Relaxed structures: Pm-3m LaSn3(100) on R-3 BaSnF6(01-12)

3 cells of LaSn3(100) on 2 of BaSnF6(01-12), with [010] along [01-1-1]; the film is strained by +2.1% and +2.1% in the plane and −2.0% along its normal. The learned potential PET-MAD placed the film on the substrate, for up to three pairs of terminations. DFT then relaxed up to 6 Å on each side of the interface, with the rest of the substrate held and the rest of the film rigid, and the same atoms of each slab alone.

The interface (12 Ba, 72 F, 9 La and 39 Sn atoms), relaxed in r2SCAN+rVV10:
132
Lattice="4.8797 0 0 0 14.64 0 0 0 46.08" pbc="T T F"
F 3.314 6.936 6.546
F 3.314 14.256 6.546
F 0.232 1.645 7.539
F 0.232 8.965 7.539
F 0.679 5.899 7.809
F 0.679 13.218 7.809
Sn 4.227 7.311 8.19
Sn 4.227 14.631 8.19
Ba 1.837 3.636 8.49
Ba 1.837 10.956 8.49
F 2.714 1.14 8.858
F 2.714 8.46 8.858
F 3.203 5.864 9.173
F 3.203 13.184 9.173
F 4.195 3.308 9.744
F 4.195 10.628 9.744
F 0.084 0.346 10.017
F 0.084 7.666 10.017
F 0.944 5.145 10.712
F 0.944 12.465 10.712
F 1.539 2.564 11.042
F 1.539 9.884 11.042
Ba 2.449 7.314 11.461
Ba 2.449 14.633 11.461
Sn 4.864 3.664 11.582
Sn 4.864 10.984 11.582
F 3.284 4.735 12.064
F 3.284 12.055 12.064
F 3.926 2.158 12.433
F 3.926 9.478 12.433
F 4.809 6.905 12.915
F 4.809 14.225 12.915
F 0.676 4.075 13.374
F 0.676 11.395 13.374
F 1.56 1.502 13.857
F 1.56 8.822 13.857
F 2.182 6.233 14.216
F 2.182 13.553 14.216
Sn 0.608 0 14.729
Ba 3.048 3.66 14.729
Sn 0.608 7.32 14.729
Ba 3.048 10.98 14.729
F 3.914 1.087 15.242
F 3.914 8.407 15.242
F 4.536 5.818 15.602
F 4.536 13.138 15.602
F 0.54 3.245 16.085
F 0.54 10.565 16.085
F 1.287 0.415 16.543
F 1.287 7.735 16.543
F 2.17 5.162 17.026
F 2.17 12.482 17.026
F 2.793 2.573 17.385
F 2.793 9.893 17.385
Ba 3.659 0 17.898
Sn 1.219 3.66 17.898
Ba 3.659 7.32 17.898
Sn 1.219 10.98 17.898
F 4.524 4.747 18.411
F 4.524 12.067 18.411
F 0.267 2.158 18.771
F 0.267 9.478 18.771
F 1.15 6.905 19.254
F 1.15 14.225 19.254
F 1.898 4.075 19.712
F 1.898 11.395 19.712
F 2.726 1.508 20.207
F 2.76 8.819 20.205
F 3.388 6.242 20.558
F 3.385 13.577 20.594
Ba 4.249 3.643 21.038
Sn 1.811 7.321 21.061
Ba 4.293 10.973 21.131
Sn 1.791 14.638 21.076
F 0.193 1.059 21.547
F 0.232 8.384 21.591
F 0.872 5.805 21.905
F 0.913 13.122 21.973
F 1.688 3.189 22.452
F 1.903 10.514 22.517
F 2.419 0.477 22.883
F 2.466 7.724 22.876
F 3.38 5.147 23.27
F 3.6 12.389 23.372
F 3.977 2.593 23.768
F 4.187 9.852 23.934
Sn 2.394 3.706 24.204
Ba 4.746 7.292 24.211
Ba 4.648 0.005 24.281
Sn 2.533 10.974 24.406
F 0.939 4.921 24.664
F 1.6 2.291 25.361
F 2.043 13.995 25.41
F 2.265 7.855 25.56
F 3.247 4.223 25.922
F 4.318 12.808 26.153
La 2.3 12.981 27.424
La 2.15 3.178 27.855
La 2.251 8.069 27.85
Sn 4.67 10.419 28.074
Sn 4.617 0.804 28.161
Sn 4.715 5.721 28.166
Sn 4.663 12.918 30.031
Sn 2.189 0.691 30.109
Sn 4.615 3.19 30.143
Sn 2.207 10.571 30.103
Sn 2.252 5.643 30.158
Sn 4.676 8.129 30.173
Sn 4.653 0.76 32.499
La 2.213 3.2 32.499
Sn 4.653 5.641 32.499
La 2.213 8.081 32.499
Sn 4.653 10.52 32.499
La 2.213 12.96 32.499
Sn 2.213 0.76 34.842
Sn 4.653 3.2 34.842
Sn 2.213 5.641 34.842
Sn 4.653 8.081 34.842
Sn 2.213 10.52 34.842
Sn 4.653 12.96 34.842
La 2.21 3.201 37.059
La 2.21 8.081 37.059
La 2.21 12.961 37.059
Sn 4.654 0.758 37.514
Sn 4.654 5.638 37.514
Sn 4.654 10.518 37.514
Sn 2.205 0.77 39.598
Sn 4.656 3.157 39.602
Sn 2.205 5.649 39.598
Sn 4.656 8.037 39.602
Sn 2.205 10.53 39.598
Sn 4.656 12.917 39.602

The strained slab of Pm-3m LaSn3(100) alone (9 La and 27 Sn atoms), relaxed in r2SCAN+rVV10:
36
Lattice="4.8797 0 0 0 14.64 0 0 0 25.6" pbc="T T F"
Sn 4.468 0.786 6.856
Sn 4.468 5.666 6.856
Sn 4.468 10.546 6.856
La 2.028 3.227 6.983
La 2.028 8.107 6.983
La 2.028 12.987 6.983
Sn 2.026 0.787 9.148
Sn 4.468 3.221 9.143
Sn 2.026 5.667 9.148
Sn 4.468 8.101 9.143
Sn 2.026 10.547 9.148
Sn 4.468 12.981 9.143
Sn 4.469 0.785 11.496
La 2.029 3.225 11.496
Sn 4.469 5.665 11.496
La 2.029 8.105 11.496
Sn 4.469 10.546 11.496
La 2.029 12.985 11.496
Sn 2.029 0.785 13.839
Sn 4.469 3.225 13.839
Sn 2.029 5.665 13.839
Sn 4.469 8.105 13.839
Sn 2.029 10.546 13.839
Sn 4.469 12.985 13.839
La 2.026 3.226 16.057
La 2.026 8.106 16.057
La 2.026 12.986 16.057
Sn 4.47 0.783 16.512
Sn 4.47 5.663 16.512
Sn 4.47 10.543 16.512
Sn 2.02 0.795 18.596
Sn 4.472 3.182 18.6
Sn 2.02 5.675 18.596
Sn 4.472 8.062 18.6
Sn 2.02 10.554 18.596
Sn 4.472 12.942 18.6

The interface (12 Ba, 72 F, 9 La and 39 Sn atoms), relaxed in r2SCAN+rVV10:
132
Lattice="4.8797 0 0 0 14.64 0 0 0 46.08" pbc="T T F"
F 3.314 6.936 6.56
F 3.314 14.256 6.56
F 0.232 1.645 7.553
F 0.232 8.965 7.553
F 0.679 5.899 7.824
F 0.679 13.218 7.824
Sn 4.227 7.311 8.205
Sn 4.227 14.631 8.205
Ba 1.837 3.636 8.505
Ba 1.837 10.956 8.505
F 2.714 1.14 8.872
F 2.714 8.46 8.872
F 3.203 5.864 9.188
F 3.203 13.184 9.188
F 4.195 3.308 9.759
F 4.195 10.628 9.759
F 0.084 0.346 10.032
F 0.084 7.666 10.032
F 0.944 5.145 10.726
F 0.944 12.465 10.726
F 1.539 2.564 11.057
F 1.539 9.884 11.057
Ba 2.449 7.314 11.476
Ba 2.449 14.633 11.476
Sn 4.864 3.664 11.596
Sn 4.864 10.984 11.596
F 3.284 4.735 12.078
F 3.284 12.055 12.078
F 3.926 2.158 12.447
F 3.926 9.478 12.447
F 4.809 6.905 12.93
F 4.809 14.225 12.93
F 0.676 4.075 13.388
F 0.676 11.395 13.388
F 1.56 1.502 13.871
F 1.56 8.822 13.871
F 2.182 6.233 14.231
F 2.182 13.553 14.231
Sn 0.608 0 14.744
Ba 3.048 3.66 14.744
Sn 0.608 7.32 14.744
Ba 3.048 10.98 14.744
F 3.914 1.087 15.257
F 3.914 8.407 15.257
F 4.536 5.818 15.616
F 4.536 13.138 15.616
F 0.54 3.245 16.099
F 0.54 10.565 16.099
F 1.287 0.415 16.557
F 1.287 7.735 16.557
F 2.17 5.162 17.04
F 2.17 12.482 17.04
F 2.793 2.573 17.4
F 2.793 9.893 17.4
Ba 3.659 0 17.913
Sn 1.219 3.66 17.913
Ba 3.659 7.32 17.913
Sn 1.219 10.98 17.913
F 4.524 4.747 18.426
F 4.524 12.067 18.426
F 0.267 2.158 18.785
F 0.267 9.478 18.785
F 1.15 6.905 19.268
F 1.15 14.225 19.268
F 1.898 4.075 19.726
F 1.898 11.395 19.726
F 2.775 8.815 20.238
F 2.765 1.508 20.257
F 3.399 6.236 20.591
F 3.403 13.57 20.567
Ba 4.258 3.66 21.142
Sn 1.824 7.311 21.075
Ba 4.271 10.983 21.101
Sn 1.823 14.628 21.076
F 0.263 1.078 21.605
F 0.263 8.398 21.604
F 0.862 5.832 21.943
F 0.866 13.133 21.915
F 1.738 3.317 22.534
F 1.769 10.567 22.459
F 2.464 0.346 22.921
F 2.488 7.67 22.916
F 3.429 12.463 23.319
F 3.472 5.125 23.477
F 3.978 2.532 23.722
F 4.022 9.891 23.744
Ba 4.811 0.015 24.182
Ba 4.843 7.341 24.179
Sn 2.446 11.004 24.272
Sn 2.443 3.645 24.365
F 1.011 12.277 24.664
F 1.085 4.998 24.817
F 1.527 2.023 25.017
F 1.621 9.383 25.021
F 3.328 11.548 25.931
F 3.33 3.911 26.073
Sn 3.429 0.785 27.891
Sn 3.399 6.126 27.992
Sn 0.891 8.212 27.974
Sn 0.908 13.261 28.012
Sn 0.796 3.312 28.083
Sn 3.405 10.206 28.084
Sn 3.415 13.135 30.11
Sn 3.366 3.324 30.156
Sn 3.445 8.174 30.417
La 0.993 10.731 30.423
La 0.977 0.931 30.52
La 0.978 5.738 30.456
Sn 3.412 0.9 32.725
Sn 0.972 3.34 32.725
Sn 3.412 5.78 32.725
Sn 0.972 8.22 32.725
Sn 3.412 10.66 32.725
Sn 0.972 13.1 32.725
La 0.972 0.9 35.068
Sn 3.412 3.34 35.068
La 0.972 5.78 35.068
Sn 3.412 8.22 35.068
La 0.972 10.66 35.068
Sn 3.412 13.1 35.068
Sn 3.411 0.903 37.366
Sn 0.976 3.344 37.364
Sn 3.411 5.783 37.366
Sn 0.976 8.224 37.364
Sn 3.411 10.663 37.366
Sn 0.976 13.104 37.364
La 0.965 0.903 39.556
Sn 3.403 3.34 39.56
La 0.965 5.783 39.556
Sn 3.403 8.22 39.56
La 0.965 10.663 39.556
Sn 3.403 13.1 39.56

The strained slab of Pm-3m LaSn3(100) alone (9 La and 27 Sn atoms), relaxed in r2SCAN+rVV10:
36
Lattice="4.8797 0 0 0 14.64 0 0 0 25.6" pbc="T T F"
Sn 3.402 0.711 7.046
Sn 0.941 3.529 7.04
Sn 3.401 5.59 7.048
Sn 0.942 8.406 7.04
Sn 3.402 10.458 7.048
Sn 0.942 13.293 7.041
Sn 3.403 3.421 9.258
Sn 3.403 8.3 9.264
Sn 3.403 13.182 9.258
La 0.966 1.048 9.521
La 0.966 5.925 9.521
La 0.966 10.808 9.518
Sn 3.404 0.985 11.769
Sn 0.964 3.425 11.769
Sn 3.404 5.865 11.769
Sn 0.964 8.305 11.769
Sn 3.404 10.745 11.769
Sn 0.964 13.185 11.769
La 0.964 0.985 14.112
Sn 3.404 3.425 14.112
La 0.964 5.865 14.112
Sn 3.404 8.305 14.112
La 0.964 10.745 14.112
Sn 3.404 13.185 14.112
Sn 3.403 0.988 16.41
Sn 0.967 3.428 16.409
Sn 3.403 5.868 16.41
Sn 0.967 8.308 16.409
Sn 3.403 10.748 16.41
Sn 0.967 13.188 16.409
La 0.956 0.987 18.6
Sn 3.394 3.424 18.605
La 0.956 5.867 18.6
Sn 3.394 8.304 18.605
La 0.956 10.747 18.6
Sn 3.394 13.184 18.605
